Relaxed structures from a DFT study of CH3CH(CH)NC(CH3)NCH(CH2)CH3 adsorbed on Co(0001)

They can include metastable forms and reference structures, such as a clean host or a free molecule. Learned potentials proposed many of the starting structures, and made any amorphous part.

A slab (C8Co100H14N2, net moment 163 μB), relaxed in rev-vdW-DF2 with the first 50 atoms held:
124
Lattice="12.3913 0 0 -6.1956 10.7311 0 0 0 25" pbc="T T F"
Co 0 1.431 6
Co 2.478 1.431 6
Co 4.956 1.431 6
Co 7.435 1.431 6
Co 9.913 1.431 6
Co -1.239 3.577 6
Co 1.239 3.577 6
Co 3.717 3.577 6
Co 6.196 3.577 6
Co 8.674 3.577 6
Co -2.478 5.723 6
Co 0 5.723 6
Co 2.478 5.723 6
Co 4.957 5.723 6
Co 7.435 5.723 6
Co -3.717 7.87 6
Co -1.239 7.87 6
Co 1.239 7.87 6
Co 3.717 7.87 6
Co 6.196 7.87 6
Co -4.957 10.016 6
Co -2.478 10.016 6
Co 0 10.016 6
Co 2.478 10.016 6
Co 4.957 10.016 6
Co 1.239 0.715 8.001
Co 3.717 0.715 8.001
Co 6.196 0.715 8.001
Co 8.674 0.715 8.001
Co 11.152 0.715 8.001
Co 0 2.862 8.001
Co 2.478 2.862 8.001
Co 4.957 2.862 8.001
Co 7.435 2.862 8.001
Co 9.913 2.862 8.001
Co -1.239 5.008 8.001
Co 1.239 5.008 8.001
Co 3.717 5.008 8.001
Co 6.196 5.008 8.001
Co 8.674 5.008 8.001
Co -2.478 7.154 8.001
Co 0 7.154 8.001
Co 2.478 7.154 8.001
Co 4.957 7.154 8.001
Co 7.435 7.154 8.001
Co -3.717 9.3 8.001
Co -1.239 9.3 8.001
Co 1.239 9.3 8.001
Co 3.717 9.3 8.001
Co 6.196 9.3 8.001
Co -0.002 1.434 10.022
Co 2.481 1.427 10.046
Co 7.429 1.434 10.045
Co 9.91 1.434 10.042
Co -1.253 3.576 10.039
Co 1.226 3.59 10.017
Co 8.658 3.576 10.049
Co -2.479 5.708 10.042
Co 2.477 5.719 10.05
Co 4.962 5.726 10.018
Co -3.723 7.844 10.026
Co -1.238 7.858 10.025
Co 1.237 7.874 10.034
Co 3.725 7.88 10.025
Co -2.466 10.022 9.995
Co 0.005 10.016 10.03
Co 2.482 10.02 10.043
Co 4.964 10.024 10.029
Co 4.94 1.436 10.085
Co 3.731 3.593 10.059
Co 6.172 3.566 10.071
Co 0.007 5.716 10.055
Co 7.427 5.722 10.064
Co 6.206 7.88 10.059
Co -4.966 10.03 10.051
Co 2.452 2.885 11.919
Co -3.681 9.201 11.911
Co -1.211 9.271 11.946
Co 6.201 0.705 11.976
Co 8.676 0.721 11.987
Co 11.162 0.715 11.971
Co 1.219 0.767 12.028
Co -0.022 2.872 11.957
Co 7.393 2.859 11.997
Co 9.9 2.859 11.985
Co -1.231 5 11.983
Co 1.272 5.028 12.038
Co 6.169 5.006 11.98
Co 8.666 4.995 11.991
Co 3.707 5.093 12.025
Co -2.443 7.12 11.97
Co 0.008 7.16 11.976
Co 2.485 7.212 11.956
Co 4.957 7.17 11.956
Co 7.446 7.158 12.047
Co 1.248 9.311 11.979
Co 3.751 9.32 11.976
Co 3.713 0.601 12.053
Co 4.87 2.833 12.139
Co 6.221 9.303 12.072
C -4.838 8.929 13.436
N 2.342 0.477 13.634
N 3.376 2.616 13.589
C 2.778 4.996 13.814
H 1.642 5.015 13.901
H 7.344 8.007 14.037
C 3.367 1.285 14.053
H 3.08 5.9 14.369
C -4.221 9.968 14.387
C 3.242 3.738 14.571
H -3.321 9.521 14.848
H -1.426 10.64 14.947
H 0.091 0.088 15.041
H 4.234 3.95 15.015
C 4.3 0.879 15.167
H 1.278 3.099 15.233
H 5.099 1.624 15.265
C -5.212 10.363 15.492
C 2.241 3.398 15.679
H 3.777 0.788 16.134
H 6.875 9.467 16.052
H 1.435 0.347 16.196
H 2.591 2.594 16.34
H 2.073 4.289 16.302

A slab (C8Co100H14N2, net moment 164 μB), relaxed in rev-vdW-DF2 with the first 50 atoms held:
124
Lattice="12.3913 0 0 -6.1956 10.7311 0 0 0 25" pbc="T T F"
Co 0 1.431 6
Co 2.478 1.431 6
Co 4.956 1.431 6
Co 7.435 1.431 6
Co 9.913 1.431 6
Co -1.239 3.577 6
Co 1.239 3.577 6
Co 3.717 3.577 6
Co 6.196 3.577 6
Co 8.674 3.577 6
Co -2.478 5.723 6
Co 0 5.723 6
Co 2.478 5.723 6
Co 4.957 5.723 6
Co 7.435 5.723 6
Co -3.717 7.87 6
Co -1.239 7.87 6
Co 1.239 7.87 6
Co 3.717 7.87 6
Co 6.196 7.87 6
Co -4.957 10.016 6
Co -2.478 10.016 6
Co 0 10.016 6
Co 2.478 10.016 6
Co 4.957 10.016 6
Co 1.239 0.715 8.001
Co 3.717 0.715 8.001
Co 6.196 0.715 8.001
Co 8.674 0.715 8.001
Co 11.152 0.715 8.001
Co 0 2.862 8.001
Co 2.478 2.862 8.001
Co 4.957 2.862 8.001
Co 7.435 2.862 8.001
Co 9.913 2.862 8.001
Co -1.239 5.008 8.001
Co 1.239 5.008 8.001
Co 3.717 5.008 8.001
Co 6.196 5.008 8.001
Co 8.674 5.008 8.001
Co -2.478 7.154 8.001
Co 0 7.154 8.001
Co 2.478 7.154 8.001
Co 4.957 7.154 8.001
Co 7.435 7.154 8.001
Co -3.717 9.3 8.001
Co -1.239 9.3 8.001
Co 1.239 9.3 8.001
Co 3.717 9.3 8.001
Co 6.196 9.3 8.001
Co 7.426 1.434 10.037
Co 9.915 1.437 10.039
Co 1.258 3.565 10.041
Co 6.199 3.577 10.039
Co -2.479 5.724 10.041
Co 0.002 5.72 10.034
Co 2.481 5.721 10.037
Co 4.959 5.723 10.033
Co 7.442 5.723 10.04
Co -3.715 7.87 10.037
Co -1.239 7.868 10.04
Co 1.239 7.864 10.04
Co 3.717 7.862 10.04
Co 6.2 7.863 10.04
Co -4.956 10.016 10.03
Co -2.482 10.023 10.046
Co -0.002 10.012 10.036
Co 2.479 10.005 10.026
Co 4.96 10.002 10.007
Co 0.009 1.415 10.058
Co 2.478 1.423 10.098
Co 4.941 1.416 10.064
Co -1.241 3.576 10.053
Co 3.712 3.568 10.05
Co 8.677 3.571 10.065
Co 8.674 0.681 11.939
Co 6.211 0.693 11.988
Co 11.099 0.695 11.998
Co -0.043 2.897 11.994
Co 5.025 2.879 11.981
Co 7.424 2.879 12.005
Co 9.923 2.869 12.042
Co -1.234 5.048 11.981
Co 1.241 5.025 11.964
Co 3.727 5.033 11.966
Co 6.198 5.049 11.97
Co 8.677 5.023 11.983
Co -2.481 7.164 11.983
Co 0 7.16 11.983
Co 2.478 7.155 11.986
Co 4.956 7.164 11.984
Co 7.437 7.168 11.984
Co -3.725 9.299 11.973
Co -1.247 9.293 11.973
Co 1.24 9.285 11.971
Co 3.719 9.298 11.97
Co 6.178 9.303 11.96
Co 1.216 0.668 12.057
Co 3.702 0.693 12.089
Co 2.508 2.899 12.067
C 11.219 2.013 13.381
C 6.008 1.982 13.634
H 6.331 0.887 13.774
N 1.205 1.633 13.764
N 3.52 1.803 13.765
H 10.275 2.386 13.895
H 6.846 2.534 14.117
C 2.323 2.152 14.322
C -0.105 1.829 14.446
C 4.76 2.151 14.52
H 4.73 3.212 14.82
H 5.806 10.438 14.788
H -0.087 2.748 15.056
H 1.531 3.912 15.25
H 4.884 0.195 15.44
C 12.013 0.637 15.374
C 2.213 3.085 15.502
C 4.866 1.249 15.757
H 3.172 3.527 15.779
H 11.034 0.758 15.862
H 0.397 0.561 16.152
H 5.796 1.469 16.302
H 4.022 1.387 16.448
H 1.807 2.566 16.383

A slab (C8Co100H14N2, net moment 163.3 μB), relaxed in rev-vdW-DF2 with the first 50 atoms held:
124
Lattice="12.3913 0 0 -6.1956 10.7311 0 0 0 25" pbc="T T F"
Co 0 1.431 6
Co 2.478 1.431 6
Co 4.956 1.431 6
Co 7.435 1.431 6
Co 9.913 1.431 6
Co -1.239 3.577 6
Co 1.239 3.577 6
Co 3.717 3.577 6
Co 6.196 3.577 6
Co 8.674 3.577 6
Co -2.478 5.723 6
Co 0 5.723 6
Co 2.478 5.723 6
Co 4.957 5.723 6
Co 7.435 5.723 6
Co -3.717 7.87 6
Co -1.239 7.87 6
Co 1.239 7.87 6
Co 3.717 7.87 6
Co 6.196 7.87 6
Co -4.957 10.016 6
Co -2.478 10.016 6
Co 0 10.016 6
Co 2.478 10.016 6
Co 4.957 10.016 6
Co 1.239 0.715 8.001
Co 3.717 0.715 8.001
Co 6.196 0.715 8.001
Co 8.674 0.715 8.001
Co 11.152 0.715 8.001
Co 0 2.862 8.001
Co 2.478 2.862 8.001
Co 4.957 2.862 8.001
Co 7.435 2.862 8.001
Co 9.913 2.862 8.001
Co -1.239 5.008 8.001
Co 1.239 5.008 8.001
Co 3.717 5.008 8.001
Co 6.196 5.008 8.001
Co 8.674 5.008 8.001
Co -2.478 7.154 8.001
Co 0 7.154 8.001
Co 2.478 7.154 8.001
Co 4.957 7.154 8.001
Co 7.435 7.154 8.001
Co -3.717 9.3 8.001
Co -1.239 9.3 8.001
Co 1.239 9.3 8.001
Co 3.717 9.3 8.001
Co 6.196 9.3 8.001
Co 0.002 1.427 10.047
Co 7.434 1.445 10.037
Co 9.927 1.443 10.038
Co -1.249 3.574 10.036
Co 1.234 3.571 10.033
Co 3.701 3.576 10.04
Co 6.202 3.579 10.018
Co -2.483 5.723 10.041
Co -0.011 5.721 10.04
Co 4.943 5.717 10.049
Co 7.435 5.731 10.036
Co -3.713 7.877 10.047
Co -1.243 7.87 10.041
Co 1.234 7.852 10.03
Co 3.721 7.859 10.039
Co 6.196 7.871 10.044
Co -4.95 10.018 10.044
Co 0.001 10.017 10.029
Co 2.485 9.994 10.003
Co 2.502 1.433 10.075
Co 4.968 1.411 10.069
Co 8.667 3.569 10.055
Co 2.48 5.714 10.05
Co -2.472 10.031 10.06
Co 4.962 10.022 10.058
Co 8.72 0.637 11.919
Co 4.949 2.892 11.926
Co 1.265 9.253 11.948
Co 1.248 0.726 11.976
Co 11.144 0.709 12.043
Co -0.013 2.87 11.96
Co 2.419 2.92 12.035
Co 7.389 2.911 12.025
Co -1.271 4.993 11.982
Co 1.191 5.028 11.96
Co 3.705 4.995 12.041
Co 6.208 5.032 11.96
Co 8.668 5.015 11.98
Co 2.478 7.144 11.978
Co 4.962 7.149 11.986
Co -2.484 7.16 11.988
Co -0.01 7.154 11.984
Co 7.44 7.169 11.988
Co -3.699 9.33 11.988
Co -1.229 9.287 11.97
Co 3.729 9.259 11.97
Co 6.207 9.305 11.988
Co 6.307 0.623 12.067
Co 3.758 0.762 12.12
Co 9.883 2.879 12.067
C 9.546 1.537 13.424
N 7.062 1.765 13.607
N 4.668 1.884 13.567
C 3.045 3.73 13.813
H 3.672 4.676 13.897
C 5.851 1.228 14.001
H 10.447 1.282 14.036
C 8.327 1.504 14.367
H 2.124 3.99 14.361
H 2.146 1.224 14.624
C 3.811 2.614 14.558
H 8.293 0.504 14.837
H 8.48 3.567 15.019
H -1.353 10.379 15.031
C 5.765 0.234 15.131
H 0.412 10.262 15.115
C 2.834 1.722 15.328
H 4.511 3.081 15.283
C 8.438 2.565 15.471
H 3.342 0.952 15.92
H 2.239 2.341 16.017
H 5.756 0.742 16.112
H 9.353 2.4 16.058
H 7.572 2.512 16.15

A slab (C8Co100H14N2, net moment 163.5 μB), relaxed in rev-vdW-DF2 with the first 50 atoms held:
124
Lattice="12.3913 0 0 -6.1956 10.7311 0 0 0 25" pbc="T T F"
Co 0 1.431 6
Co 2.478 1.431 6
Co 4.956 1.431 6
Co 7.435 1.431 6
Co 9.913 1.431 6
Co -1.239 3.577 6
Co 1.239 3.577 6
Co 3.717 3.577 6
Co 6.196 3.577 6
Co 8.674 3.577 6
Co -2.478 5.723 6
Co 0 5.723 6
Co 2.478 5.723 6
Co 4.957 5.723 6
Co 7.435 5.723 6
Co -3.717 7.87 6
Co -1.239 7.87 6
Co 1.239 7.87 6
Co 3.717 7.87 6
Co 6.196 7.87 6
Co -4.957 10.016 6
Co -2.478 10.016 6
Co 0 10.016 6
Co 2.478 10.016 6
Co 4.957 10.016 6
Co 1.239 0.715 8.001
Co 3.717 0.715 8.001
Co 6.196 0.715 8.001
Co 8.674 0.715 8.001
Co 11.152 0.715 8.001
Co 0 2.862 8.001
Co 2.478 2.862 8.001
Co 4.957 2.862 8.001
Co 7.435 2.862 8.001
Co 9.913 2.862 8.001
Co -1.239 5.008 8.001
Co 1.239 5.008 8.001
Co 3.717 5.008 8.001
Co 6.196 5.008 8.001
Co 8.674 5.008 8.001
Co -2.478 7.154 8.001
Co 0 7.154 8.001
Co 2.478 7.154 8.001
Co 4.957 7.154 8.001
Co 7.435 7.154 8.001
Co -3.717 9.3 8.001
Co -1.239 9.3 8.001
Co 1.239 9.3 8.001
Co 3.717 9.3 8.001
Co 6.196 9.3 8.001
Co -0.009 1.42 10.049
Co 2.484 1.432 10.041
Co 4.96 1.436 10.046
Co 7.438 1.434 10.042
Co 1.233 3.563 10.015
Co 3.722 3.582 10.037
Co 6.194 3.585 10.047
Co 8.675 3.577 10.047
Co -0.007 5.723 10.033
Co 2.474 5.724 10.019
Co 7.434 5.724 10.044
Co -3.723 7.869 10.03
Co -1.249 7.871 10.023
Co 1.243 7.863 10.026
Co -4.957 10.014 10.025
Co -2.474 10.023 10.035
Co 0 10.02 10.033
Co 2.486 10.015 10.04
Co 9.922 1.428 10.055
Co -1.242 3.584 10.058
Co -2.474 5.72 10.057
Co 4.957 5.745 10.066
Co 3.713 7.863 10.075
Co 6.175 7.869 10.058
Co 4.944 10.007 10.073
Co 1.282 0.724 11.969
Co 3.736 0.721 11.986
Co 6.199 0.716 11.985
Co 8.665 0.713 11.979
Co 11.151 0.695 12.038
Co 0.007 2.843 11.964
Co 2.477 2.875 11.967
Co 4.961 2.87 11.988
Co 7.434 2.867 11.988
Co 9.912 2.861 11.985
Co -1.234 5.011 12.048
Co 1.234 4.966 11.966
Co 3.72 5 11.967
Co 6.193 5.03 11.992
Co 8.674 5.008 11.986
Co 2.437 7.1 11.976
Co -2.498 7.172 11.971
Co -0.024 7.178 11.994
Co 7.43 7.162 11.969
Co -3.692 9.3 11.959
Co -1.235 9.293 11.974
Co 1.215 9.304 11.953
Co 6.257 9.361 11.987
Co 4.949 7.214 12.112
Co 3.681 9.271 12.053
C 0.269 5.872 13.393
N 4.225 8.393 13.841
C 5.844 10.29 13.755
H 11.321 0.44 13.863
H -0.618 5.385 13.907
N 2.343 7.067 13.894
H -5.63 10.662 14.249
H 6.936 7.806 14.38
C 1.218 6.332 14.506
C 3.201 7.812 14.56
C 5.244 9.155 14.611
H 2.331 4.48 14.692
H 0.643 7.016 15.165
C 6.327 8.242 15.191
C 1.716 5.133 15.332
H 4.74 9.649 15.461
H 0.861 4.546 15.7
H 5.892 7.408 15.761
H 6.996 8.812 15.855
C 3.024 8.108 16.026
H 2.318 5.45 16.196
H 2.89 9.192 16.168
H 2.141 7.608 16.431
H 3.898 7.802 16.617
